Relaxed surfaces of Co4MnScAl2 (P4/mmm)

Miller indices refer to the conventional cell with roughly a = 4.1 Å, c = 5.8 Å. A slab's termination, or an adsorbate's site, needn't be the most stable one. Unless it was free, the lattice is the bulk crystal's, which may come from another functional.

A (100) slab (6 Al, 12 Co, 3 Mn and 3 Sc atoms, net moment 13 μB), relaxed in PBEsol with the first 8 atoms held:
24
Lattice="4.0684 0 0 0 5.7743 0 0 0 25.0709" pbc="T T F"
Mn 0 0 11.518
Co 2.034 1.344 11.518
Al 0 2.887 11.518
Co 2.034 4.43 11.518
Al 2.034 0 13.553
Co 0 1.344 13.553
Sc 2.034 2.887 13.553
Co 0 4.43 13.553
Al 0 2.887 7.378
Mn 0 0 7.513
Co 2.034 1.372 7.501
Co 2.034 4.402 7.501
Al 2.034 0 9.491
Co 0 1.354 9.495
Sc 2.034 2.887 9.456
Co 0 4.421 9.495
Mn 0 0 15.544
Co 2.034 1.382 15.613
Al 0 2.887 15.608
Co 2.034 4.392 15.613
Co 0 1.29 17.434
Co 0 4.484 17.434
Al 2.034 0 17.658
Sc 2.034 2.887 17.845

A (001) slab (4 Al, 8 Co, 2 Mn and 2 Sc atoms, net moment 10.6 μB), relaxed in PBEsol with the first 8 atoms held:
16
Lattice="4.0684 0 0 0 4.0684 0 0 0 24.9058" pbc="T T F"
Mn 0 0 10.337
Al 2.034 2.034 10.337
Co 2.034 0 11.682
Co 0 2.034 11.682
Al 0 0 13.224
Sc 2.034 2.034 13.224
Co 2.034 0 14.767
Co 0 2.034 14.767
Sc 2.034 2.034 7.311
Al 0 0 7.649
Co 2.034 0 8.933
Co 0 2.034 8.933
Mn 0 0 16.137
Al 2.034 2.034 16.147
Co 2.034 0 17.425
Co 0 2.034 17.425

A (112) slab (10 Al, 20 Co, 5 Mn and 5 Sc atoms, net moment 21.9 μB), relaxed in PBEsol:
40
Lattice="5.7535 0 0 0 8.1514 0 0 0 23.1913" pbc="T T F"
Sc 2.877 2.147 7.281
Al 0 6.207 7.397
Al 0 2.046 7.551
Mn 2.877 6.103 7.571
Co 1.479 8.14 7.604
Co 4.275 8.14 7.604
Co 1.273 4.165 7.697
Co 4.481 4.165 7.697
Al 2.877 4.093 9.52
Co 1.435 6.074 9.49
Co 4.318 6.074 9.49
Sc 0 0.027 9.558
Al 2.877 0.065 9.577
Co 1.479 2.134 9.597
Co 4.275 2.134 9.597
Mn 0 4.095 9.608
Co 1.449 4.021 11.522
Co 4.305 4.021 11.522
Al 0 2.06 11.596
Mn 2.877 2.06 11.596
Al 0 6.136 11.596
Sc 2.877 6.136 11.596
Co 1.449 0.099 11.669
Co 4.305 0.099 11.669
Mn 0 0.025 13.583
Co 1.479 1.985 13.595
Co 4.275 1.985 13.595
Sc 0 4.093 13.633
Al 2.877 4.054 13.615
Al 2.877 0.027 13.671
Co 1.435 6.197 13.701
Co 4.318 6.197 13.701
Co 1.273 8.106 15.494
Co 4.481 8.106 15.494
Al 0 2.074 15.64
Co 1.479 4.131 15.587
Co 4.275 4.131 15.587
Mn 2.877 6.168 15.621
Al 0 6.064 15.794
Sc 2.877 1.973 15.91

A (111) slab (16 Al, 32 Co, 8 Mn and 8 Sc atoms, net moment 38.8 μB), relaxed in PBEsol:
64
Lattice="5.7535 0 0 0 12.9024 0 0 0 25.1996" pbc="T T F"
Al 2.877 12.757 7.544
Mn 0 12.795 7.57
Co 1.18 4.84 8.341
Co 4.573 4.84 8.341
Co 1.51 11.012 8.281
Co 4.243 11.012 8.281
Sc 0 8.953 8.439
Sc 2.877 2.737 8.523
Al 2.877 9.029 8.728
Al 0 2.664 8.761
Co 1.466 0.682 9.317
Co 4.288 0.682 9.317
Co 1.444 6.987 9.332
Co 4.31 6.987 9.332
Al 0 11.638 10.026
Al 2.877 5.162 10.075
Mn 2.877 11.648 10.068
Mn 0 5.183 10.221
Co 1.393 9.752 10.645
Co 4.36 9.752 10.645
Co 1.481 3.31 10.71
Co 4.273 3.31 10.71
Al 0 7.752 11.227
Sc 0 1.32 11.315
Al 2.877 1.316 11.276
Sc 2.877 7.752 11.267
Co 1.427 12.202 11.917
Co 4.327 12.202 11.917
Co 1.465 5.736 11.994
Co 4.289 5.736 11.994
Al 2.877 10.343 12.544
Mn 2.877 3.881 12.633
Mn 0 10.341 12.566
Al 0 3.879 12.655
Co 1.412 8.486 13.205
Co 4.341 8.486 13.205
Co 1.45 2.02 13.283
Co 4.303 2.02 13.283
Al 0 0.004 13.924
Sc 2.877 0 13.885
Sc 0 6.47 13.932
Al 2.877 6.47 13.973
Co 1.396 10.913 14.49
Co 4.358 10.913 14.49
Co 1.483 4.471 14.554
Co 4.27 4.471 14.554
Mn 2.877 9.04 14.978
Mn 0 2.575 15.132
Al 0 9.06 15.125
Al 2.877 2.585 15.174
Co 1.411 0.638 15.883
Co 4.342 0.638 15.883
Co 1.433 7.235 15.868
Co 4.321 7.235 15.868
Al 2.877 11.558 16.439
Al 0 5.193 16.472
Sc 0 11.485 16.677
Sc 2.877 5.269 16.76
Co 1.366 3.21 16.919
Co 4.387 3.21 16.919
Co 1.697 9.382 16.859
Co 4.057 9.382 16.859
Mn 2.877 1.427 17.63
Al 0 1.465 17.656

A (113) slab (14 Al, 28 Co, 7 Mn and 7 Sc atoms, net moment 32.3 μB), relaxed in PBEsol with the first 20 atoms held:
56
Lattice="5.7535 0 0 2.8768 10.3839 0 0 0 25.6157" pbc="T T F"
Co 4.315 6.87 11.132
Co 7.192 6.87 11.132
Mn 2.877 8.813 11.449
Al 5.754 8.813 11.449
Co 1.438 0.372 11.767
Co 4.315 0.372 11.767
Al 2.877 2.425 12.249
Sc 5.754 2.425 12.249
Co 1.438 4.479 12.731
Co 4.315 4.479 12.731
Al 2.877 6.422 13.049
Mn 5.754 6.422 13.049
Co 4.315 8.365 13.367
Co 7.192 8.365 13.367
Sc 2.877 0.035 13.849
Al 5.754 0.035 13.849
Co 1.438 2.088 14.331
Co 4.315 2.088 14.331
Mn 2.877 4.031 14.649
Al 5.754 4.031 14.649
Sc 2.877 9.686 7.38
Al 5.754 9.894 7.654
Co 1.416 1.288 8.044
Co 4.338 1.288 8.044
Al 2.877 3.194 8.133
Mn 5.754 3.271 8.323
Co 1.517 5.115 8.725
Co 4.237 5.115 8.725
Sc 5.754 7.148 8.823
Al 2.877 7.202 9.117
Co 4.291 9.217 9.49
Co 7.216 9.217 9.49
Mn 2.877 0.85 9.895
Al 5.754 0.779 9.88
Co 1.434 2.759 10.174
Co 4.319 2.759 10.174
Sc 2.877 4.795 10.679
Al 5.754 4.853 10.671
Co 4.35 5.957 15.004
Co 7.157 5.957 15.004
Al 5.754 7.987 15.436
Sc 2.877 8.029 15.451
Co 4.322 10.094 15.909
Co 7.186 10.094 15.909
Mn 5.754 1.642 16.14
Al 2.877 1.653 16.241
Co 1.49 3.569 16.591
Co 4.263 3.569 16.591
Al 2.877 5.63 17.005
Sc 5.754 5.589 17.276
Co 4.308 7.758 17.39
Co 7.199 7.758 17.39
Mn 5.754 9.748 17.795
Al 2.877 9.709 17.893
Co 1.254 1.481 18.008
Co 4.499 1.481 18.008

A (113) slab (28 Al, 56 Co, 14 Mn and 14 Sc atoms, net moment 64.3 μB), relaxed in PBEsol:
112
Lattice="5.7535 0 0 0 20.7677 0 0 0 26.098" pbc="T T F"
Sc 0 20.094 7.334
Al 2.877 20.274 7.612
Co 1.442 1.323 8.006
Co 4.312 1.323 8.006
Al 2.877 3.277 8.122
Co 1.26 11.308 8.148
Co 4.494 11.308 8.148
Mn 0 3.3 8.3
Al 0 13.431 8.257
Mn 2.877 13.431 8.359
Co 1.468 5.19 8.739
Co 4.285 5.19 8.739
Co 1.379 15.379 8.74
Co 4.374 15.379 8.74
Sc 0 7.298 8.781
Sc 2.877 17.46 8.767
Al 2.877 7.263 9.101
Al 0 17.512 9.06
Co 1.401 19.576 9.411
Co 4.353 19.576 9.411
Co 1.492 9.296 9.498
Co 4.262 9.296 9.498
Al 0 0.78 9.824
Mn 2.877 0.847 9.848
Al 2.877 11.187 9.941
Mn 0 11.203 10.036
Co 1.439 2.778 10.137
Co 4.315 2.778 10.137
Co 1.449 13.111 10.259
Co 4.305 13.111 10.259
Sc 2.877 4.83 10.673
Al 0 4.878 10.671
Sc 0 15.162 10.712
Al 2.877 15.204 10.694
Co 1.396 6.898 11.093
Co 4.357 6.898 11.093
Co 1.473 17.242 11.068
Co 4.281 17.242 11.068
Al 2.877 19.179 11.326
Al 0 8.831 11.389
Mn 2.877 8.809 11.427
Mn 0 19.165 11.39
Co 1.438 0.348 11.712
Co 4.315 0.348 11.712
Co 1.457 10.743 11.864
Co 4.297 10.743 11.864
Sc 0 2.438 12.197
Al 2.877 2.428 12.196
Al 0 12.807 12.329
Sc 2.877 12.819 12.326
Co 1.43 4.478 12.76
Co 4.324 4.478 12.76
Co 1.45 14.863 12.811
Co 4.304 14.863 12.811
Mn 0 6.422 13.049
Al 2.877 6.422 13.049
Al 0 16.806 13.049
Mn 2.877 16.806 13.049
Co 1.43 8.366 13.338
Co 4.324 8.366 13.338
Co 1.45 18.749 13.287
Co 4.304 18.749 13.287
Al 0 0.037 13.769
Sc 2.877 0.025 13.772
Sc 0 10.406 13.901
Al 2.877 10.416 13.902
Co 1.457 2.1 14.234
Co 4.297 2.1 14.234
Co 1.438 12.496 14.386
Co 4.315 12.496 14.386
Al 0 4.013 14.709
Mn 2.877 4.035 14.671
Mn 0 14.447 14.708
Al 2.877 14.432 14.772
Co 1.396 5.946 15.005
Co 4.357 5.946 15.005
Co 1.473 16.369 15.03
Co 4.281 16.369 15.03
Al 0 7.966 15.427
Sc 2.877 8.014 15.425
Sc 0 18.449 15.386
Al 2.877 18.408 15.404
Co 1.449 20.501 15.839
Co 4.305 20.501 15.839
Co 1.439 10.066 15.961
Co 4.315 10.066 15.961
Mn 0 1.641 16.062
Al 2.877 1.656 16.157
Mn 2.877 11.997 16.25
Al 0 12.064 16.274
Co 1.492 3.547 16.6
Co 4.262 3.547 16.6
Co 1.401 14.036 16.687
Co 4.353 14.036 16.687
Al 2.877 5.581 16.997
Al 0 16.1 17.038
Sc 0 5.546 17.317
Sc 2.877 16.152 17.331
Co 1.468 7.654 17.359
Co 4.285 7.654 17.359
Co 1.379 18.233 17.359
Co 4.374 18.233 17.359
Mn 2.877 20.18 17.739
Mn 0 9.544 17.798
Al 0 20.181 17.841
Co 1.26 1.536 17.95
Co 4.494 1.536 17.95
Al 2.877 9.567 17.976
Co 1.442 11.52 18.092
Co 4.312 11.52 18.092
Al 2.877 13.337 18.486
Sc 0 13.517 18.764

A (001) slab (16 Al, 32 Co, 8 Mn and 8 Sc atoms, net moment 40.4 μB), relaxed in PBEsol:
64
Lattice="4.0684 0 0 0 16.2735 0 0 0 26.4485" pbc="T T F"
Sc 2.034 2.026 7.347
Sc 2.034 13.922 7.478
Al 0 4.232 7.741
Al 0 16.143 7.665
Co 0 2.021 8.857
Co 2.034 4.022 8.908
Co 2.034 7.959 8.922
Co 0 10.548 8.945
Co 2.034 16.219 8.909
Co 0 6.283 8.988
Co 0 14.167 8.974
Co 2.034 12.122 9.08
Al 2.034 2.015 10.26
Mn 0 4.125 10.322
Al 2.034 6.057 10.28
Mn 0 8.269 10.277
Al 2.034 10.092 10.286
Al 2.034 14.212 10.34
Mn 0 16.259 10.344
Mn 0 12.231 10.437
Co 2.034 0 11.647
Co 0 2.051 11.613
Co 2.034 4.056 11.629
Co 0 6.142 11.646
Co 2.034 8.134 11.669
Co 0 10.196 11.714
Co 2.034 12.203 11.747
Co 0 14.276 11.704
Al 0 0.019 13.232
Sc 2.034 2.032 13.199
Al 0 4.084 13.178
Sc 2.034 6.116 13.193
Al 0 8.155 13.216
Sc 2.034 10.169 13.25
Al 0 12.221 13.271
Sc 2.034 14.253 13.256
Co 0 2.06 14.735
Co 2.034 4.066 14.702
Co 0 6.139 14.744
Co 2.034 8.137 14.802
Co 0 10.187 14.836
Co 2.034 12.193 14.819
Co 0 14.279 14.803
Co 2.034 16.271 14.779
Mn 0 4.095 16.011
Al 2.034 6.076 16.109
Mn 0 8.122 16.104
Mn 0 12.262 16.127
Mn 0 0.132 16.172
Al 2.034 1.956 16.163
Al 2.034 10.152 16.188
Al 2.034 14.194 16.168
Co 2.034 3.985 17.368
Co 0 2.411 17.504
Co 0 6.03 17.475
Co 2.034 8.082 17.539
Co 2.034 12.159 17.541
Co 0 14.419 17.46
Co 2.034 16.095 17.527
Co 0 10.157 17.592
Al 0 12.368 18.708
Al 0 8.007 18.784
Sc 2.034 5.785 18.971
Sc 2.034 10.163 19.102
